Relaxed structures: Ca2Au3Sn2

One point defect at a time was put into Ca2Au3Sn2: Ca vacancy (next to 6 Au, 2 Ca and 6 Sn); Ca vacancy (next to 7 Au, 1 Ca and 6 Sn); Sn vacancy (11-fold site). The perfect cell has 42 atoms. Its lattice was held, and the atoms relaxed.

Ca2Au3Sn2 (C2/m), relaxed in r2SCAN:
{"group": "C2/m", "cell": {"a": 8.318, "b": 4.803, "c": 16.276, "beta": 99.81}, "sites": [["Au", "4i", 0.0643, 0.5, 0.6955], ["Au", "4i", 0.1415, 0, 0.4244], ["Au", "4i", 0.2029, 0.5, 0.108], ["Ca", "2a", 0, 0, 0], ["Ca", "2d", 0, 0.5, 0.5], ["Ca", "4i", 0.0774, 0, 0.2309], ["Sn", "4i", 0.1249, 0.5, 0.8757], ["Sn", "4i", 0.207, 0, 0.6212]]}

Ca2Au3Sn2 (C2/m), relaxed in PBEsol:
{"group": "C2/m", "cell": {"a": 8.271, "b": 4.775, "c": 15.942, "beta": 99.96}, "sites": [["Au", "4i", 0.0643, 0.5, 0.6949], ["Au", "4i", 0.1421, 0, 0.426], ["Au", "4i", 0.2022, 0.5, 0.1064], ["Ca", "2a", 0, 0, 0], ["Ca", "2d", 0, 0.5, 0.5], ["Ca", "4i", 0.0768, 0, 0.2297], ["Sn", "4i", 0.1259, 0.5, 0.878], ["Sn", "4i", 0.2078, 0, 0.6235]]}

Ca2Au3Sn2 (C2/m), relaxed in r2SCAN+rVV10:
{"group": "C2/m", "cell": {"a": 8.282, "b": 4.782, "c": 16.093, "beta": 99.88}, "sites": [["Au", "4i", 0.0642, 0.5, 0.6952], ["Au", "4i", 0.142, 0, 0.4257], ["Au", "4i", 0.2028, 0.5, 0.1075], ["Ca", "2a", 0, 0, 0], ["Ca", "2d", 0, 0.5, 0.5], ["Ca", "4i", 0.0773, 0, 0.2305], ["Sn", "4i", 0.1253, 0.5, 0.8765], ["Sn", "4i", 0.2074, 0, 0.6227]]}

A neutral Ca vacancy (next to 6 Au, 2 Ca and 6 Sn) in Ca2Au3Sn2 (C2/m), 42-atom cell, relaxed in r2SCAN:
{"group": "C2/m", "cell": {"a": 8.318, "b": 14.408, "c": 16.276, "beta": 99.81}, "sites": [["Au", "4i", 0.0724, 0.5, 0.6996], ["Au", "4i", 0.1369, 0, 0.4081], ["Au", "4i", 0.1949, 0.5, 0.1088], ["Au", "8j", 0.0616, 0.1643, 0.6991], ["Au", "8j", 0.1408, 0.3325, 0.4233], ["Au", "8j", 0.207, 0.1707, 0.1086], ["Ca", "2d", 0, 0.5, 0.5], ["Ca", "4g", 0, 0.3335, 0], ["Ca", "4h", 0, 0.1615, 0.5], ["Ca", "4i", 0.072, 0, 0.2183], ["Ca", "8j", 0.0771, 0.3335, 0.2286], ["Sn", "4i", 0.134, 0.5, 0.8807], ["Sn", "4i", 0.2135, 0, 0.6246], ["Sn", "8j", 0.1234, 0.1634, 0.881], ["Sn", "8j", 0.2048, 0.3313, 0.621]]}

A neutral Ca vacancy (next to 6 Au, 2 Ca and 6 Sn) in Ca2Au3Sn2 (C2/m), 42-atom cell, relaxed in PBEsol:
{"group": "C2/m", "cell": {"a": 8.271, "b": 14.326, "c": 15.942, "beta": 99.96}, "sites": [["Au", "4i", 0.0704, 0.5, 0.6984], ["Au", "4i", 0.1394, 0, 0.4126], ["Au", "4i", 0.1942, 0.5, 0.1064], ["Au", "8j", 0.0622, 0.1644, 0.6981], ["Au", "8j", 0.141, 0.3322, 0.4247], ["Au", "8j", 0.2062, 0.1707, 0.1061], ["Ca", "2d", 0, 0.5, 0.5], ["Ca", "4g", 0, 0.3336, 0], ["Ca", "4h", 0, 0.1624, 0.5], ["Ca", "4i", 0.0725, 0, 0.2186], ["Ca", "8j", 0.0765, 0.3334, 0.2272], ["Sn", "4i", 0.1361, 0.5, 0.8842], ["Sn", "4i", 0.2127, 0, 0.6251], ["Sn", "8j", 0.1241, 0.1627, 0.8847], ["Sn", "8j", 0.206, 0.3315, 0.6245]]}

A neutral Ca vacancy (next to 7 Au, 1 Ca and 6 Sn) in Ca2Au3Sn2 (C2/m), 42-atom cell, relaxed in r2SCAN:
41
Lattice="-7.2038 -4.1591 0 7.2038 -4.1591 0 2.4013 1.3864 16.0381" pbc="T T T"
Ca -2.406 -4.163 0.053
Ca 2.396 -4.161 0.053
Ca 0.002 0.001 0.081
Au -0.001 -2.881 1.749
Au 4.709 -2.72 1.749
Au -4.713 -2.721 1.756
Sn -0.003 -5.668 2.081
Sn -2.296 -1.326 2.062
Sn 2.293 -1.328 2.081
Ca -2.402 -4.154 3.772
Ca 2.405 -4.162 3.772
Au -2.288 -1.321 4.848
Au -0.004 -5.648 4.861
Au 2.311 -1.338 4.861
Au 0.018 0.01 5.866
Sn 0.004 -2.963 6.011
Sn -4.623 -2.669 6.01
Sn 4.64 -2.674 6.011
Au -2.403 -4.159 7.165
Au 2.4 -4.16 7.165
Ca 0.005 -5.983 7.998
Ca -2.015 -1.163 7.978
Ca 2.025 -1.163 7.998
Au -0.005 -3.203 8.99
Au 4.428 -2.562 8.99
Au -4.408 -2.545 8.987
Sn -2.404 -4.165 10.159
Sn 2.395 -4.159 10.159
Sn -0.007 -0.004 10.26
Au -0.002 -5.568 11.145
Au -2.386 -1.378 11.14
Au 2.381 -1.377 11.145
Ca -4.811 -2.778 12.326
Ca -0.004 -2.771 12.324
Ca 4.802 -2.777 12.324
Sn -0.003 -5.549 14.071
Sn -2.41 -1.391 14.065
Sn 2.396 -1.387 14.071
Au -2.405 -4.162 14.291
Au 2.396 -4.161 14.291
Au -0.006 -0.003 14.362

A neutral Ca vacancy (next to 7 Au, 1 Ca and 6 Sn) in Ca2Au3Sn2 (C2/m), 42-atom cell, relaxed in PBEsol:
41
Lattice="-7.1631 -4.1356 0 7.1631 -4.1356 0 2.3877 1.3785 15.702" pbc="T T T"
Ca -2.394 -4.143 0.044
Ca 2.378 -4.138 0.044
Ca 0.005 0.003 0.077
Au -0.003 -2.859 1.664
Au -4.691 -2.708 1.676
Au 4.686 -2.708 1.664
Sn -0.004 -5.632 1.991
Sn -2.288 -1.321 1.97
Sn 2.283 -1.323 1.991
Ca -2.387 -4.131 3.667
Ca 2.392 -4.137 3.667
Au -0.001 -5.605 4.769
Au -2.285 -1.319 4.754
Au 2.308 -1.334 4.769
Au 0.017 0.01 5.725
Sn 0.003 -2.934 5.857
Sn -4.606 -2.66 5.853
Sn 4.623 -2.666 5.857
Au -2.389 -4.137 7.019
Au 2.385 -4.136 7.019
Ca 0.005 -5.923 7.825
Ca -2.029 -1.171 7.807
Ca 2.037 -1.17 7.825
Au -0.003 -3.134 8.831
Au -4.427 -2.556 8.831
Au 4.447 -2.571 8.831
Sn -2.389 -4.14 9.98
Sn 2.383 -4.134 9.98
Sn -0.007 -0.004 10.064
Au 0 -5.531 10.907
Au -2.378 -1.373 10.904
Au 2.373 -1.371 10.907
Ca -4.781 -2.76 12.094
Ca -0.004 -2.758 12.089
Ca 4.773 -2.76 12.089
Sn -0.003 -5.522 13.821
Sn -2.393 -1.381 13.812
Sn 2.379 -1.377 13.821
Au -2.392 -4.138 14.008
Au 2.383 -4.138 14.008
Au -0.005 -0.003 14.09

A neutral Sn vacancy (11-fold site) in Ca2Au3Sn2 (C2/m), 42-atom cell, relaxed in r2SCAN:
41
Lattice="-7.2038 -4.1591 0 7.2038 -4.1591 0 2.4013 1.3864 16.0381" pbc="T T T"
Au 4.731 -2.814 1.634
Au -4.737 -2.809 1.699
Au 0.002 -2.698 1.699
Sn 4.805 -5.543 2.016
Sn 2.405 -1.386 2.016
Ca -2.192 -4.281 3.652
Ca 2.221 -4.263 3.685
Ca 7.202 -3.917 3.652
Au -2.387 -1.398 4.835
Au 2.398 -1.369 4.835
Au 0.006 -5.542 5.147
Sn -4.76 -2.782 6.006
Sn 4.748 -2.804 6.013
Sn 0.013 -2.731 6.006
Au -2.39 -4.171 6.795
Au 7.199 -4.144 6.795
Au 2.386 -4.168 6.884
Ca -2.391 -1.398 7.999
Ca 2.396 -1.371 7.999
Ca -0.015 -5.554 8.096
Au -4.782 -2.777 9.272
Au 0.006 -2.753 9.272
Au 4.77 -2.791 9.266
Sn -2.404 -4.164 9.972
Sn 2.397 -4.162 9.991
Sn 7.199 -4.159 9.972
Au 0.02 -5.534 11.194
Au 4.795 -5.539 11.162
Au 2.403 -1.396 11.162
Ca -4.805 -2.782 12.34
Ca -0.009 -2.771 12.34
Ca 4.815 -2.765 12.336
Sn -2.392 -1.393 14.04
Sn 2.4 -1.375 14.04
Sn -0.014 -5.553 14.094
Au -2.405 -4.159 14.332
Au 2.399 -4.16 14.253
Au -0.002 -0.003 14.332
Ca 2.414 -6.851 16.019
Ca 0.076 -2.802 16.019
Ca 4.702 -2.831 16.03

A neutral Sn vacancy (11-fold site) in Ca2Au3Sn2 (C2/m), 42-atom cell, relaxed in PBEsol:
41
Lattice="-7.1631 -4.1356 0 7.1631 -4.1356 0 2.3877 1.3785 15.702" pbc="T T T"
Ca 2.268 -4.205 -0.001
Au -4.704 -2.797 1.641
Au 4.705 -2.798 1.559
Au 0.001 -2.675 1.641
Sn 4.776 -5.508 1.937
Sn 2.393 -1.381 1.937
Ca -2.197 -4.249 3.572
Ca 2.22 -4.233 3.599
Ca 7.16 -3.914 3.572
Au -2.377 -1.388 4.757
Au 2.385 -1.365 4.757
Au 0.005 -5.511 5.043
Sn -4.731 -2.771 5.865
Sn 4.722 -2.788 5.871
Sn 0.01 -2.712 5.865
Au -2.373 -4.149 6.694
Au 7.159 -4.117 6.694
Au 2.371 -4.146 6.756
Ca -2.379 -1.388 7.832
Ca 2.384 -1.366 7.832
Ca -0.013 -5.522 7.931
Au -4.752 -2.759 9.008
Au 4.738 -2.778 9.005
Au 0.01 -2.736 9.008
Sn -2.386 -4.141 9.812
Sn 2.382 -4.139 9.838
Sn 7.159 -4.131 9.812
Au 4.773 -5.515 10.906
Au 2.386 -1.38 10.906
Au 0.011 -5.508 10.952
Ca -4.778 -2.763 12.086
Ca -0.007 -2.756 12.086
Ca 4.784 -2.752 12.082
Sn -0.018 -5.524 13.844
Sn -2.373 -1.388 13.778
Sn 2.386 -1.361 13.778
Au 2.385 -4.137 13.922
Au -2.391 -4.137 14.061
Au -0.003 -0.002 14.061
Ca 2.405 -6.796 15.69
Ca 0.092 -2.79 15.69

A neutral Sn vacancy (11-fold site) in Ca2Au3Sn2 (C2/m), 42-atom cell, relaxed in r2SCAN+rVV10:
41
Lattice="-7.1725 -4.141 0 7.1725 -4.141 0 2.3908 1.3803 15.8547" pbc="T T T"
Au 4.722 -2.795 1.611
Au -4.725 -2.792 1.678
Au 0.001 -2.696 1.678
Sn 4.783 -5.518 1.977
Sn 2.394 -1.381 1.977
Ca -2.189 -4.261 3.604
Ca 2.216 -4.242 3.635
Ca 7.169 -3.906 3.604
Au -2.378 -1.393 4.79
Au 2.386 -1.363 4.79
Au 0.006 -5.518 5.086
Sn -4.739 -2.772 5.926
Sn 4.728 -2.791 5.931
Sn 0.011 -2.718 5.926
Au -2.38 -4.153 6.737
Au 7.167 -4.126 6.737
Au 2.377 -4.149 6.815
Ca -2.381 -1.391 7.907
Ca 2.386 -1.366 7.907
Ca -0.014 -5.53 8.002
Au -4.76 -2.764 9.132
Au 4.747 -2.78 9.129
Au 0.008 -2.74 9.132
Sn -2.391 -4.146 9.883
Sn 2.386 -4.144 9.904
Sn 7.168 -4.139 9.883
Au 4.776 -5.517 11.022
Au 2.392 -1.388 11.022
Au 0.017 -5.511 11.06
Ca -4.784 -2.769 12.202
Ca -0.008 -2.758 12.202
Ca 4.793 -2.754 12.198
Sn -0.015 -5.53 13.947
Sn -2.379 -1.388 13.892
Sn 2.39 -1.367 13.892
Au 2.389 -4.142 14.083
Au -2.394 -4.142 14.181
Au -0.002 -0.003 14.181
Ca 2.405 -6.815 15.84
Ca 0.082 -2.792 15.84
Ca 4.675 -2.822 15.851
